Relaxed surfaces of V3P (I-4)

Miller indices refer to the conventional cell with roughly a = 9.3 Å, c = 4.7 Å. A slab's termination, or an adsorbate's site, needn't be the most stable one. Unless it was free, the lattice is the bulk crystal's, which may come from another functional.

A (110) slab (8 P and 24 V atoms), relaxed in r2SCAN:
32
Lattice="4.7023 0 0 2.3512 6.581 0 0 0 26.5695" pbc="T T F"
P 3.444 4.818 7.542
V 4.849 2.931 7.684
V 5.824 5.303 7.675
V 1.268 0.552 8.03
P 3.591 1.024 8.156
V 2.299 3.034 8.728
V 2.31 5.742 9.703
V 4.691 4.379 9.834
V 4.771 1.963 10.096
V 2.343 0.526 10.184
V 2.268 3.317 11.125
P 3.558 5.335 11.692
P 3.451 1.552 12.114
V 5.899 5.719 12.207
V 1.119 1.028 12.451
V 4.73 3.453 12.686
V 2.379 3.128 13.883
V 3.47 5.553 14.118
V 3.548 0.862 14.363
P 5.803 5.029 14.456
P 1.206 1.246 14.878
V 4.619 3.264 15.444
V 4.694 6.055 16.386
V 2.42 4.618 16.473
V 2.339 2.202 16.735
V 4.661 0.839 16.866
V 4.65 3.547 17.842
P 5.942 5.557 18.414
V 3.619 6.029 18.54
V 3.473 1.278 18.895
V 2.498 3.65 18.885
P 1.092 1.763 19.028

A (100) slab (12 P and 36 V atoms), relaxed in r2SCAN with the first 16 atoms held:
48
Lattice="4.7023 0 0 0 9.307 0 0 0 28.0373" pbc="T T F"
V 2.408 5.411 11.934
V 4.646 3.783 12.047
P 1.229 7.353 12.575
V 3.577 7.953 12.686
V 3.577 1.354 12.922
P 1.229 1.954 13.033
V 4.646 5.524 13.561
V 2.408 3.896 13.674
V 1.125 9.189 14.157
V 2.382 6.685 14.611
V 4.671 2.847 14.835
P 3.473 9.078 14.758
V 2.32 1.807 15.426
P 1.122 4.882 15.503
V 0.031 7.275 15.651
V 3.476 4.771 16.104
V 0.214 0.967 7.527
V 2.366 8.352 7.597
P 3.438 2.793 7.865
V 1.089 3.162 8.069
P 3.731 6.555 8.351
V 1.379 6.114 8.559
V 2.381 0.804 8.857
V 0.055 8.605 9.006
V 3.461 4.541 9.481
V 0.055 2.05 9.919
P 1.097 4.371 10.095
V 2.369 7.494 10.194
V 4.692 6.458 10.785
P 3.496 0.251 10.863
V 2.4 2.639 11.018
V 1.139 0.117 11.46
V 0.064 0.81 16.544
V 2.273 8.409 16.664
P 3.515 2.722 17.298
V 1.171 3.335 17.379
V 1.205 5.984 17.592
P 3.566 6.601 17.634
V 2.349 0.797 18.201
V 0.038 8.564 18.265
V 3.437 4.589 18.844
V 0.046 2.024 19.227
V 2.319 7.523 19.376
P 1.054 4.467 19.593
V 2.375 2.433 19.861
V 0.081 6.802 19.891
P 3.585 0.12 20.344
V 1.233 0.097 20.434

A (101) slab (12 P and 36 V atoms), relaxed in r2SCAN with the first 18 atoms held:
48
Lattice="6.9884 0 0 0.791 6.9435 0 0 0 27.0482" pbc="T T F"
V 4.992 3.289 11.374
V 6.578 5.713 11.477
V 4.05 6.037 11.972
P 5.121 0.953 12.077
P 1.831 5.253 12.283
V 0.532 3.198 12.394
V 0.444 0.555 12.698
V 3.004 1.667 12.839
P 5.462 4.568 13.302
V 3.155 3.831 13.624
V 5.644 2.315 14.024
V 5.596 6.809 14.223
V 0.567 4.93 14.329
V 2.959 6.457 14.336
V 1.243 2.276 14.888
P 6.969 0.289 15.064
V 3.41 1.877 15.571
V 4.996 4.301 15.674
V 0.471 0.232 7.552
P 6.688 2.41 7.792
P 3.48 6.685 8.016
V 4.853 0.719 8.091
V 2.187 4.677 8.354
V 1.932 1.967 8.603
V 4.591 3.102 8.745
P 6.959 5.857 8.923
V 4.673 5.217 9.492
V 7.257 3.723 9.793
V 6.386 1.249 9.979
V 2.119 6.32 10.078
V 3.741 0.961 10.156
V 2.789 3.672 10.69
P 1.546 1.675 10.904
V 2.508 4.6 16.21
P 4.359 6.496 16.244
P 7.258 3.838 16.446
V 5.978 1.776 16.674
V 6.643 6.075 16.947
V 1.451 0.281 16.954
P 3.989 3.077 17.574
V 1.604 2.56 17.884
V 3.862 0.797 18.271
V 3.936 5.34 18.269
V 6.096 3.605 18.487
V 1.239 5.176 18.519
V 6.755 0.805 18.937
P 6.025 5.878 19.325
V 1.809 0.503 19.467

A (310) slab (16 P and 48 V atoms), relaxed in r2SCAN with the first 25 atoms held:
64
Lattice="4.7023 0 0 2.3512 14.7157 0 0 0 25.9699" pbc="T T F"
V 4.646 3.828 10.817
V 3.577 1.247 10.879
P 1.229 1.782 11.174
V 2.408 5.408 11.224
V 4.733 11.657 11.224
P 3.473 9.664 11.5
V 3.476 14.176 11.586
V 5.828 9.369 12.035
P 5.824 13.881 12.12
V 2.408 3.421 12.397
P 1.229 7.048 12.447
V 2.382 11.888 12.397
V 3.577 7.583 12.742
V 4.646 5.001 12.804
V 4.671 2.058 13.166
V 2.32 0.885 13.397
V 3.577 10.076 13.822
V 4.646 12.658 13.76
P 5.931 10.611 14.117
V 2.382 5.771 14.167
V 2.408 14.238 14.167
P 1.122 3.778 14.443
V 5.828 8.289 14.529
V 3.476 3.483 14.978
P 3.473 7.994 15.063
V 4.782 13.54 7.583
V 2.331 12.308 7.689
V 2.229 9.626 7.969
P 3.649 7.624 8.137
V 1.297 7.166 8.232
P 3.347 0.919 8.429
V 4.796 11.308 8.394
V 4.725 2.799 8.727
V 3.517 5.361 8.83
P 1.16 4.923 8.93
V 1.042 0.484 9.094
V 2.408 3.034 9.535
V 4.767 9.314 9.452
P 3.54 12.914 9.586
V 5.894 13.518 9.737
V 2.318 10.834 9.84
V 2.359 7.924 10.227
V 4.702 6.655 10.446
V 4.74 6.003 15.298
P 3.549 1.149 15.412
V 2.361 12.248 15.418
V 1.22 1.742 15.688
V 4.679 13.783 15.707
V 4.704 10.984 16.125
V 2.362 9.748 16.341
V 1.092 4.189 16.831
V 2.316 6.872 16.759
P 3.407 4.779 16.978
V 4.72 8.336 17.127
V 2.428 14.666 17.055
V 3.46 2.478 17.404
V 3.518 12.333 17.747
P 5.861 12.78 17.665
V 2.394 0.211 17.751
V 4.854 6.34 18.009
P 1.047 2.118 18.085
V 6.023 10.531 18.328
P 3.678 10.099 18.432
V 2.329 8.124 18.529
